Relaxed structures from a DFT study of an adatom of Sb on free-standing monolayer 2H-MoSe2

They can include metastable forms and reference structures, such as a clean host or a free molecule. Learned potentials proposed many of the starting structures, and made any amorphous part.

A slab (Mo36SbSe72, charge -1, net moment 4 μB), relaxed in HSE06:
109
Lattice="19.6876 0 0 -9.8438 17.05 0 0 0 19" pbc="T T F"
Se 0 1.893 6.169
Se 3.282 1.895 6.168
Se 6.562 1.895 6.167
Se 9.844 1.894 6.168
Se 13.127 1.895 6.169
Se 16.406 1.892 6.172
Se -1.64 4.735 6.17
Se 1.639 4.737 6.168
Se 4.921 4.736 6.167
Se 8.204 4.736 6.167
Se 11.485 4.737 6.168
Se 14.766 4.735 6.169
Se -3.282 7.578 6.169
Se 0 7.578 6.169
Se 3.282 7.579 6.168
Se 6.562 7.578 6.168
Se 9.844 7.577 6.168
Se 13.126 7.578 6.168
Se -4.922 10.419 6.169
Se -1.64 10.42 6.169
Se 1.64 10.421 6.17
Se 4.921 10.419 6.17
Se 8.205 10.419 6.169
Se 11.483 10.42 6.169
Se -6.562 13.261 6.17
Se -3.282 13.262 6.168
Se 0.001 13.261 6.17
Se 3.284 13.263 6.173
Se 6.563 13.262 6.174
Se 9.843 13.261 6.172
Se -8.204 16.103 6.169
Se -4.922 16.102 6.168
Se -1.64 16.103 6.168
Se 1.64 16.103 6.17
Se 4.923 16.101 6.174
Se 8.204 16.102 6.174
Mo 0.002 0.001 7.817
Mo 3.282 0.001 7.816
Mo 6.562 0 7.815
Mo 9.843 0 7.816
Mo 13.123 0.001 7.817
Mo 16.408 0 7.822
Mo -1.64 2.841 7.818
Mo 1.641 2.843 7.816
Mo 4.922 2.842 7.815
Mo 8.203 2.842 7.814
Mo 11.484 2.842 7.816
Mo 14.766 2.842 7.818
Mo -3.281 5.683 7.817
Mo 0 5.684 7.816
Mo 3.281 5.684 7.815
Mo 6.563 5.683 7.814
Mo 9.844 5.683 7.815
Mo 13.125 5.684 7.816
Mo -4.922 8.525 7.816
Mo -1.641 8.525 7.816
Mo 1.641 8.525 7.816
Mo 4.922 8.524 7.816
Mo 8.203 8.524 7.816
Mo 11.485 8.525 7.816
Mo -6.562 11.366 7.816
Mo -3.281 11.367 7.816
Mo 0 11.367 7.817
Mo 3.281 11.367 7.818
Mo 6.564 11.364 7.817
Mo 9.844 11.366 7.818
Mo -8.203 14.208 7.818
Mo -4.921 14.209 7.816
Mo -1.641 14.209 7.816
Mo 1.641 14.209 7.818
Mo 4.923 14.208 7.823
Mo 8.204 14.207 7.822
Se 0.002 1.895 9.464
Se 3.283 1.896 9.463
Se 6.562 1.896 9.462
Se 9.843 1.894 9.462
Se 13.125 1.897 9.464
Se 16.407 1.897 9.467
Se -1.64 4.737 9.464
Se 1.64 4.738 9.463
Se 4.922 4.736 9.462
Se 8.204 4.736 9.462
Se 11.484 4.737 9.463
Se 14.765 4.736 9.464
Se -3.282 7.578 9.464
Se 0 7.577 9.463
Se 3.282 7.578 9.463
Se 6.562 7.577 9.463
Se 9.844 7.576 9.463
Se 13.126 7.578 9.463
Se -4.922 10.418 9.463
Se -1.64 10.42 9.464
Se 1.639 10.42 9.464
Se 4.921 10.417 9.464
Se 8.205 10.417 9.465
Se 11.485 10.419 9.464
Se -6.56 13.261 9.464
Se -3.282 13.262 9.463
Se -0.001 13.261 9.464
Se 3.28 13.261 9.467
Se 6.563 13.258 9.467
Se 9.846 13.258 9.467
Se -8.201 16.104 9.464
Se -4.922 16.103 9.463
Se -1.641 16.104 9.463
Se 1.638 16.105 9.465
Se 4.919 16.104 9.467
Se 8.208 16.104 9.467
Sb 6.546 15.151 12.833

A slab (Mo36SbSe72, charge +1, net moment 2 μB), relaxed in rev-vdW-DF2:
109
Lattice="19.8217 0 0 -9.9108 17.1661 0 0 0 19" pbc="T T F"
Se 0.008 1.916 6.57
Se 3.307 1.909 6.575
Se 6.609 1.909 6.569
Se 9.909 1.908 6.569
Se 13.21 1.909 6.575
Se 16.509 1.916 6.57
Se -1.652 4.764 6.578
Se 1.655 4.771 6.572
Se 4.957 4.769 6.569
Se 8.259 4.768 6.568
Se 11.56 4.769 6.569
Se 14.862 4.771 6.572
Se -3.304 7.628 6.572
Se 0 7.628 6.572
Se 3.304 7.629 6.57
Se 6.607 7.627 6.569
Se 9.91 7.627 6.569
Se 13.213 7.629 6.57
Se -4.957 10.49 6.572
Se -1.652 10.49 6.572
Se 1.653 10.49 6.572
Se 4.955 10.486 6.572
Se 8.259 10.485 6.575
Se 11.563 10.486 6.572
Se 6.603 13.339 6.57
Se 9.914 13.339 6.57
Se -6.611 13.353 6.579
Se -3.305 13.352 6.572
Se 0.001 13.352 6.572
Se 3.307 13.353 6.579
Se -8.248 16.215 6.57
Se -4.952 16.214 6.572
Se -1.652 16.213 6.57
Se 1.647 16.214 6.572
Se 4.943 16.215 6.57
Se 8.259 16.212 6.613
Mo 0.044 0.025 8.249
Mo 3.312 0 8.25
Mo 6.609 0.003 8.244
Mo 9.908 0.003 8.244
Mo 13.206 0 8.25
Mo 16.473 0.025 8.249
Mo 1.656 2.867 8.25
Mo 4.96 2.863 8.245
Mo 8.259 2.862 8.242
Mo 11.557 2.863 8.245
Mo 14.861 2.867 8.249
Mo 0.003 5.72 8.247
Mo 3.307 5.722 8.244
Mo 6.608 5.721 8.242
Mo 9.909 5.721 8.242
Mo 13.21 5.722 8.244
Mo 16.514 5.72 8.247
Mo -1.652 8.581 8.245
Mo 1.653 8.582 8.245
Mo 4.957 8.579 8.245
Mo 8.259 8.577 8.245
Mo 11.561 8.579 8.244
Mo 14.865 8.582 8.245
Mo -3.305 11.444 8.245
Mo 0.001 11.444 8.245
Mo 3.306 11.442 8.247
Mo 6.603 11.436 8.25
Mo 9.914 11.436 8.25
Mo 13.211 11.441 8.247
Mo -4.955 14.308 8.247
Mo -1.652 14.306 8.245
Mo 1.651 14.308 8.247
Mo 8.259 14.253 8.249
Mo 18.17 2.851 8.252
Mo 4.964 14.31 8.252
Mo 11.554 14.31 8.252
Se 8.259 16.212 9.827
Se 0.013 1.924 9.929
Se 3.314 1.913 9.92
Se 6.611 1.91 9.918
Se 9.907 1.91 9.918
Se 13.203 1.913 9.92
Se 16.505 1.924 9.929
Se -1.652 4.769 9.919
Se 1.658 4.776 9.921
Se 4.959 4.77 9.918
Se 8.259 4.768 9.916
Se 11.558 4.77 9.918
Se 14.859 4.776 9.921
Se -3.305 7.63 9.919
Se 0 7.63 9.919
Se 3.304 7.628 9.918
Se 6.607 7.624 9.918
Se 9.91 7.624 9.918
Se 13.213 7.628 9.918
Se -4.955 10.489 9.919
Se -1.652 10.49 9.917
Se 1.651 10.489 9.919
Se 4.951 10.48 9.921
Se 8.259 10.478 9.92
Se 11.566 10.48 9.921
Se 6.599 13.331 9.929
Se 9.919 13.331 9.929
Se -6.607 13.351 9.919
Se -3.303 13.351 9.919
Se -0.001 13.351 9.919
Se 3.303 13.351 9.919
Se -8.238 16.215 9.929
Se -4.945 16.214 9.921
Se -1.652 16.213 9.918
Se 1.641 16.214 9.921
Se 4.934 16.215 9.929
Sb 8.265 16.219 12.432

A slab (Mo36SbSe72, net moment 3 μB), relaxed in r2SCAN+rVV10:
109
Lattice="19.822 0 0 -9.911 17.1663 0 0 0 19" pbc="T T F"
Se -0.001 1.909 6.364
Se 3.303 1.907 6.363
Se 6.607 1.907 6.362
Se 9.911 1.908 6.363
Se 13.215 1.909 6.363
Se 16.518 1.904 6.37
Se -1.653 4.767 6.367
Se 1.651 4.769 6.364
Se 4.955 4.769 6.362
Se 8.259 4.769 6.362
Se 11.564 4.769 6.363
Se 14.867 4.768 6.367
Se -3.304 7.629 6.367
Se -0.001 7.63 6.365
Se 3.302 7.63 6.363
Se 6.607 7.63 6.362
Se 9.912 7.63 6.363
Se 13.215 7.63 6.366
Se -4.956 10.491 6.366
Se -1.652 10.491 6.366
Se 1.652 10.492 6.366
Se 4.954 10.49 6.362
Se 8.261 10.49 6.363
Se 11.562 10.492 6.367
Se -6.609 13.352 6.367
Se -3.304 13.351 6.365
Se 0.001 13.352 6.366
Se 3.307 13.353 6.369
Se 6.608 13.354 6.369
Se 9.908 13.354 6.37
Se -8.258 16.212 6.363
Se -4.955 16.212 6.363
Se -1.652 16.212 6.363
Se 1.651 16.211 6.363
Se 4.957 16.212 6.369
Se 8.258 16.212 6.37
Mo 0.004 0.002 8.018
Mo 3.305 0 8.02
Mo 6.607 0 8.02
Mo 9.91 0 8.02
Mo 13.21 0.003 8.018
Mo 16.518 -0.001 8.03
Mo -1.651 2.86 8.025
Mo 1.653 2.862 8.021
Mo 4.956 2.861 8.019
Mo 8.259 2.862 8.019
Mo 11.562 2.862 8.02
Mo 14.866 2.86 8.025
Mo -3.304 5.722 8.024
Mo 0 5.722 8.023
Mo 3.304 5.722 8.02
Mo 6.607 5.722 8.019
Mo 9.911 5.722 8.02
Mo 13.214 5.722 8.022
Mo -4.955 8.583 8.023
Mo -1.652 8.583 8.023
Mo 1.652 8.583 8.022
Mo 4.955 8.582 8.02
Mo 8.26 8.582 8.02
Mo 11.563 8.583 8.022
Mo -6.608 11.445 8.024
Mo -3.304 11.444 8.023
Mo 0 11.444 8.023
Mo 3.305 11.444 8.024
Mo 6.607 11.439 8.017
Mo 9.91 11.444 8.024
Mo -8.26 14.306 8.024
Mo -4.956 14.306 8.022
Mo -1.652 14.306 8.022
Mo 1.653 14.306 8.024
Mo 4.956 14.306 8.029
Mo 8.258 14.306 8.03
Se 0.003 1.908 9.68
Se 3.305 1.908 9.677
Se 6.608 1.908 9.676
Se 9.91 1.908 9.677
Se 13.211 1.908 9.679
Se 16.518 1.909 9.685
Se -1.651 4.769 9.681
Se 1.653 4.769 9.678
Se 4.956 4.768 9.676
Se 8.258 4.768 9.676
Se 11.561 4.769 9.678
Se 14.865 4.769 9.681
Se -3.304 7.63 9.681
Se 0.001 7.63 9.68
Se 3.304 7.629 9.678
Se 6.607 7.628 9.676
Se 9.91 7.629 9.678
Se 13.214 7.629 9.68
Se -4.955 10.491 9.681
Se -1.652 10.491 9.681
Se 1.652 10.49 9.68
Se 4.956 10.488 9.679
Se 8.258 10.488 9.679
Se 11.562 10.49 9.68
Se 6.607 13.345 9.682
Se -6.607 13.352 9.68
Se -3.304 13.352 9.68
Se 0 13.352 9.68
Se 3.303 13.351 9.685
Se 9.912 13.351 9.685
Se -8.257 16.215 9.68
Se -4.955 16.214 9.678
Se -1.652 16.214 9.678
Se 1.649 16.215 9.679
Se 4.95 16.216 9.683
Se 8.264 16.216 9.683
Sb 6.6 15.25 12.638

A slab (Mo36SbSe72, net moment 3 μB), relaxed in rev-vdW-DF2:
109
Lattice="19.8217 0 0 -9.9108 17.1661 0 0 0 19" pbc="T T F"
Se -0.001 1.909 6.437
Se 3.302 1.907 6.433
Se 6.607 1.906 6.431
Se 9.912 1.907 6.432
Se 13.216 1.909 6.435
Se 16.519 1.904 6.443
Se -1.653 4.767 6.44
Se 1.65 4.769 6.434
Se 4.955 4.769 6.431
Se 8.26 4.769 6.43
Se 11.565 4.77 6.434
Se 14.868 4.767 6.44
Se -3.304 7.629 6.44
Se -0.001 7.629 6.437
Se 3.302 7.63 6.433
Se 6.608 7.631 6.432
Se 9.913 7.631 6.434
Se 13.215 7.63 6.438
Se -4.956 10.491 6.44
Se -1.652 10.49 6.439
Se 1.653 10.492 6.438
Se 4.954 10.491 6.435
Se 8.262 10.491 6.436
Se 11.562 10.493 6.44
Se -6.609 13.351 6.441
Se -3.304 13.351 6.437
Se 0.002 13.351 6.438
Se 3.307 13.353 6.441
Se 6.608 13.354 6.443
Se 9.908 13.353 6.444
Se -8.258 16.21 6.437
Se -4.956 16.211 6.435
Se -1.652 16.211 6.433
Se 1.651 16.211 6.434
Se 4.958 16.211 6.443
Se 8.257 16.212 6.444
Mo 0.005 0.003 8.107
Mo 3.305 0 8.108
Mo 6.607 0 8.105
Mo 9.91 0 8.106
Mo 13.209 0.003 8.105
Mo 16.518 -0.001 8.12
Mo -1.651 2.86 8.114
Mo 1.652 2.862 8.107
Mo 4.956 2.861 8.103
Mo 8.259 2.861 8.103
Mo 11.563 2.863 8.106
Mo 14.866 2.859 8.113
Mo -3.304 5.722 8.113
Mo 0.001 5.722 8.11
Mo 3.304 5.722 8.105
Mo 6.607 5.722 8.103
Mo 9.911 5.722 8.105
Mo 13.214 5.722 8.11
Mo -4.955 8.583 8.112
Mo -1.651 8.583 8.112
Mo 1.652 8.583 8.109
Mo 4.955 8.582 8.106
Mo 8.26 8.582 8.106
Mo 11.562 8.583 8.11
Mo -6.608 11.444 8.113
Mo -3.304 11.445 8.112
Mo 0.001 11.444 8.111
Mo 3.305 11.444 8.112
Mo 6.607 11.438 8.105
Mo 9.909 11.444 8.114
Mo -8.26 14.307 8.115
Mo -4.955 14.306 8.11
Mo -1.652 14.306 8.109
Mo 1.653 14.307 8.112
Mo 4.956 14.305 8.119
Mo 8.258 14.306 8.12
Se 0.004 1.909 9.784
Se 3.306 1.909 9.778
Se 6.608 1.909 9.776
Se 9.909 1.909 9.777
Se 13.21 1.909 9.783
Se 16.518 1.909 9.791
Se -1.65 4.769 9.785
Se 1.655 4.769 9.78
Se 4.957 4.768 9.776
Se 8.258 4.768 9.776
Se 11.56 4.768 9.78
Se 14.865 4.768 9.785
Se -3.303 7.63 9.785
Se 0.002 7.629 9.782
Se 3.305 7.628 9.779
Se 6.607 7.627 9.777
Se 9.91 7.627 9.78
Se 13.213 7.629 9.783
Se -4.955 10.49 9.785
Se -1.651 10.491 9.784
Se 1.653 10.489 9.783
Se 4.956 10.486 9.782
Se 8.258 10.486 9.783
Se 11.562 10.489 9.785
Se 6.606 13.348 9.79
Se -6.606 13.353 9.785
Se -3.303 13.353 9.783
Se 0 13.353 9.783
Se 3.302 13.35 9.789
Se 9.912 13.351 9.791
Se -8.255 16.215 9.785
Se -4.954 16.215 9.78
Se -1.653 16.214 9.779
Se 1.648 16.215 9.782
Se 4.952 16.214 9.79
Se 8.262 16.214 9.791
Sb 6.607 15.254 12.57

A slab (Mo36SbSe72, charge -1), relaxed in rev-vdW-DF2:
109
Lattice="19.8217 0 0 -9.9108 17.1661 0 0 0 19" pbc="T T F"
Se 0 1.907 6.626
Se 3.321 1.9 6.594
Se 6.611 1.903 6.628
Se 9.911 1.903 6.635
Se 13.21 1.903 6.628
Se 16.501 1.899 6.594
Se -1.654 4.787 6.594
Se 1.653 4.787 6.595
Se 4.951 4.766 6.626
Se 8.259 4.766 6.629
Se 11.563 4.766 6.629
Se 14.87 4.766 6.627
Se -3.302 7.635 6.628
Se 0 7.629 6.635
Se 3.302 7.635 6.628
Se 6.605 7.631 6.629
Se 9.911 7.63 6.631
Se 13.217 7.63 6.629
Se -4.952 10.492 6.635
Se -1.65 10.493 6.637
Se 1.65 10.493 6.637
Se 4.952 10.493 6.635
Se 8.257 10.492 6.629
Se 11.565 10.492 6.629
Se -6.601 13.35 6.628
Se -3.301 13.352 6.637
Se 0 13.351 6.641
Se 3.301 13.352 6.637
Se 6.601 13.35 6.628
Se 9.911 13.356 6.627
Se -8.244 16.202 6.595
Se -4.955 16.212 6.634
Se -1.651 16.209 6.637
Se 1.651 16.209 6.637
Se 4.955 16.212 6.635
Se 8.244 16.202 6.595
Mo 3.287 0.01 8.29
Mo 6.609 0.001 8.304
Mo 13.213 0.001 8.305
Mo 16.535 0.01 8.29
Mo 1.695 2.886 8.257
Mo 4.951 2.85 8.291
Mo 8.258 2.86 8.303
Mo 11.564 2.86 8.303
Mo 14.871 2.85 8.291
Mo 18.126 2.886 8.257
Mo -3.292 5.723 8.291
Mo 0 5.703 8.29
Mo 3.292 5.723 8.291
Mo 6.607 5.722 8.298
Mo 9.911 5.721 8.301
Mo 13.215 5.722 8.298
Mo -4.954 8.582 8.303
Mo -1.654 8.584 8.305
Mo 1.654 8.584 8.305
Mo 4.954 8.582 8.303
Mo 8.258 8.584 8.301
Mo 11.564 8.584 8.301
Mo -6.607 11.446 8.303
Mo -3.301 11.445 8.309
Mo 0 11.444 8.312
Mo 3.301 11.446 8.309
Mo 6.607 11.446 8.303
Mo 9.911 11.445 8.298
Mo -8.252 14.315 8.291
Mo -4.955 14.303 8.305
Mo -1.652 14.305 8.312
Mo 1.652 14.305 8.312
Mo 4.955 14.303 8.305
Mo 8.252 14.315 8.292
Mo 9.91 17.116 8.257
Mo 0 17.163 8.309
Se 0 1.907 9.924
Se 3.282 1.916 9.972
Se 6.599 1.909 9.974
Se 9.911 1.909 9.976
Se 13.222 1.909 9.974
Se 16.539 1.916 9.972
Se -1.649 4.745 9.973
Se 1.649 4.745 9.973
Se 4.947 4.763 9.964
Se 8.256 4.769 9.973
Se 11.566 4.769 9.973
Se 14.875 4.763 9.964
Se -3.301 7.621 9.974
Se 0 7.611 9.969
Se 3.301 7.621 9.974
Se 6.606 7.626 9.973
Se 9.911 7.629 9.973
Se 13.216 7.626 9.973
Se -4.957 10.489 9.976
Se -1.652 10.487 9.982
Se 1.652 10.487 9.982
Se 4.957 10.489 9.976
Se 8.261 10.493 9.973
Se 11.561 10.493 9.973
Se -6.613 13.358 9.974
Se -3.307 13.353 9.982
Se 0 13.351 9.984
Se 3.307 13.353 9.982
Se 6.613 13.358 9.974
Se 9.911 13.362 9.964
Se -8.277 16.227 9.972
Se -4.971 16.222 9.969
Se -1.655 16.214 9.982
Se 1.655 16.214 9.982
Se 4.971 16.222 9.969
Se 8.277 16.227 9.973
Sb -0.004 1.91 12.406
